Relaxed structures: Fm-3m Al(100) on Cmcm AgCuS(010)

4 cells of Al(100) on 1 of AgCuS(010), with [001] along [100]; the film is strained by +2.0% and −1.1% in the plane and −0.3% along its normal. The learned potential PET-MAD placed the film on the substrate, for up to three pairs of terminations. DFT then relaxed up to 6 Å on each side of the interface, with the rest of the substrate held and the rest of the film rigid, and the same atoms of each slab alone.

The interface (Ag14Al24Cu14S14), relaxed in r2SCAN+rVV10:
66
Lattice="3.9339 0 0 0 8.1124 0 0 0 48" pbc="T T F"
S 0.013 6.081 7.034
Cu 1.98 6.078 8.091
Ag 0.013 4.114 8.455
Ag 0.008 8.044 8.459
Cu 1.973 2.011 8.986
S 0.005 2.028 9.741
S 1.974 6.084 10.436
Cu 0.008 6.078 11.515
Ag 1.974 4.082 11.838
Ag 1.966 8.078 11.852
Cu 3.933 2.024 12.064
S 1.967 2.028 13.157
S 0 6.084 13.793
Cu 1.967 6.084 14.878
Ag 0 0 15.155
Ag 0 4.056 15.155
Cu 1.967 2.028 15.431
S 0 2.028 16.516
S 1.967 6.084 17.152
Cu 0 6.084 18.238
Ag 1.967 0 18.514
Ag 1.967 4.056 18.514
Cu 0 2.028 18.79
S 1.967 2.028 19.875
S 0 6.084 20.512
Cu 1.967 6.084 21.597
Ag 0 0 21.873
Ag 0 4.056 21.873
Cu 1.967 2.028 22.149
S 0 2.028 23.234
S 1.967 6.084 23.871
Ag 1.876 0.381 24.52
Cu 3.878 6.433 24.937
Cu 3.832 2.111 25.553
Ag 2.069 4.361 25.629
S 1.885 2.141 26.638
S 0.595 6.804 27.049
Cu 2.619 8.038 27.055
Cu 2.364 2 28.935
Ag 0.481 0.265 29.168
S 3.602 3.871 29.171
Ag 2.466 6.344 29.185
Al 0.533 2.428 30.854
Al 2.497 0.446 31.002
Al 2.521 4.522 31.114
Al 0.579 6.529 31.151
Al 2.533 2.466 32.924
Al 0.561 0.45 33.004
Al 0.542 4.472 32.997
Al 2.547 6.549 33.065
Al 2.526 0.447 34.991
Al 0.546 2.465 34.953
Al 2.515 4.497 34.961
Al 0.555 6.542 35.01
Al 0.548 0.444 37.035
Al 2.515 2.472 37.035
Al 0.548 4.5 37.035
Al 2.515 6.529 37.035
Al 2.516 0.444 39.041
Al 0.549 2.472 39.041
Al 2.516 4.5 39.041
Al 0.549 6.528 39.041
Al 0.55 0.443 41.066
Al 2.517 2.471 41.066
Al 0.55 4.5 41.066
Al 2.517 6.528 41.066

The strained slab of Fm-3m Al(100) alone (Al24), relaxed in r2SCAN+rVV10:
24
Lattice="3.9339 0 0 0 8.1124 0 0 0 24" pbc="T T F"
Al 2.541 0.459 6.928
Al 0.574 2.487 6.928
Al 2.541 4.515 6.928
Al 0.574 6.543 6.928
Al 0.574 0.459 8.929
Al 2.541 2.487 8.929
Al 0.574 4.515 8.929
Al 2.541 6.543 8.929
Al 2.541 0.459 10.924
Al 0.574 2.487 10.924
Al 2.541 4.515 10.924
Al 0.574 6.543 10.924
Al 0.574 0.459 13.007
Al 2.541 2.487 13.007
Al 0.574 4.515 13.007
Al 2.541 6.543 13.007
Al 2.542 0.458 15.014
Al 0.575 2.486 15.014
Al 2.542 4.515 15.014
Al 0.575 6.543 15.014
Al 0.575 0.458 17.038
Al 2.542 2.486 17.038
Al 0.575 4.514 17.038
Al 2.542 6.542 17.038
